Relaxed surfaces of TeInBi (P3m1)

Miller indices refer to the conventional cell with roughly a = 4.3 Å, c = 13.1 Å. A slab's termination, or an adsorbate's site, needn't be the most stable one. Unless it was free, the lattice is the bulk crystal's, which may come from another functional.

A (0001) slab (2 Bi, 2 In and 2 Te atoms), relaxed in r2SCAN+rVV10 with the first 2 atoms held:
6
Lattice="4.3619 0 0 -2.181 3.7775 0 0 0 24.5613" pbc="T T F"
In 0 2.518 11.379
Te 0 0 12.734
Te 0 0 7.244
In 0 2.518 8.594
Bi 2.181 1.259 15.704
Bi 0 2.518 17.38

A (11-20) slab (10 Bi, 10 In and 10 Te atoms), relaxed in r2SCAN+rVV10 with the first 6 atoms held:
30
Lattice="7.5551 0 0 0 13.1907 0 0 0 23.1838" pbc="T T F"
Te 0 0.084 11.592
In 2.518 1.446 11.592
In 2.518 4.233 11.592
Te 0 5.588 11.592
Bi 5.037 8.513 11.592
Bi 2.518 10.185 11.592
In 2.413 1.385 7.301
Te 0.154 5.79 7.322
Te 0.028 13.05 7.262
Bi 4.747 8.25 7.504
Bi 2.588 10.199 8.167
In 2.029 3.957 8.434
In 6.459 1.422 9.279
In 6.349 4.27 9.294
Bi 6.306 10.05 9.317
Te 3.965 5.911 9.374
Te 3.901 0.089 9.452
Bi 1.025 8.049 9.458
Te 3.901 0.089 13.732
Bi 1.025 8.049 13.726
Te 3.965 5.911 13.81
In 6.459 1.422 13.905
In 6.349 4.27 13.89
Bi 6.306 10.05 13.867
In 2.029 3.957 14.75
Bi 2.588 10.199 15.017
Bi 4.747 8.25 15.68
In 2.413 1.385 15.883
Te 0.154 5.79 15.862
Te 0.028 13.05 15.922

A (0001) slab (2 Bi, 2 In and 2 Te atoms), relaxed in r2SCAN+rVV10 with the first 2 atoms held:
6
Lattice="4.3619 0 0 -2.181 3.7775 0 0 0 24.7257" pbc="T T F"
Te 0 0 11.992
In 0 2.518 13.353
Bi 2.181 1.259 7.175
Bi 0 2.518 8.854
In 0 2.518 16.136
Te 0 0 17.486

A (10-15) slab (10 Bi, 10 In and 10 Te atoms), relaxed in r2SCAN+rVV10 with the first 15 atoms held:
30
Lattice="4.3619 0 0 2.181 23.0378 0 0 0 27.624" pbc="T T F"
Te 2.181 16.892 11.556
Te 4.362 3.199 11.742
Bi 2.181 10.994 11.907
Bi 2.181 5.907 13.42
In 4.362 16.639 13.393
In 2.181 21.332 13.515
Te 4.362 13.795 13.719
Te 2.181 0.102 13.905
Bi 4.362 7.897 14.07
Bi 4.362 2.81 15.582
In 2.181 13.542 15.556
In 4.362 18.235 15.678
Te 2.181 10.698 15.882
Te 2.181 20.043 16.068
Bi 2.181 4.799 16.233
Te 4.362 0.329 7.402
In 4.362 22.818 8.97
Bi 2.181 12.234 9.113
Te 4.362 19.971 9.448
Bi 4.362 13.981 10.15
In 2.181 1.55 11.191
Bi 4.362 9.005 11.238
In 2.181 19.752 11.215
Bi 4.362 22.665 17.053
In 4.362 9.142 17.291
In 2.181 15.177 17.805
Bi 4.362 1.345 18.204
Te 4.362 16.978 18.232
In 4.362 11.621 19.015
Te 2.181 13.403 19.973

A (01-14) slab (10 Bi, 10 In and 10 Te atoms), relaxed in r2SCAN+rVV10 with the first 20 atoms held:
30
Lattice="4.3619 0 0 0 20.0577 0 0 0 31.1786" pbc="T T F"
In 2.181 3.732 11.714
Bi 2.181 10.341 11.802
Bi 2.181 13.338 12.198
Te 2.181 6.521 12.35
In 2.181 1.899 13.814
Te 0 0.055 14.012
In 0 6.578 14.199
Bi 0 13.187 14.286
Bi 0 16.184 14.683
Te 0 9.366 14.834
In 0 4.745 16.298
Te 2.181 2.901 16.496
In 2.181 9.424 16.683
Bi 2.181 16.033 16.771
Bi 2.181 19.03 17.167
Te 2.181 12.212 17.318
In 2.181 7.591 18.783
Te 0 5.747 18.98
In 0 12.269 19.167
Bi 0 18.879 19.255
Bi 2.181 8.226 7.976
Bi 0 10.381 9.647
Bi 0 6.992 9.655
Te 0 3.775 9.88
Te 0 15.059 19.578
In 2.181 16.691 20.907
In 0 10.499 21.274
Te 2.181 8.67 21.473
In 2.181 14.171 22.579
Te 0 12.342 23.432
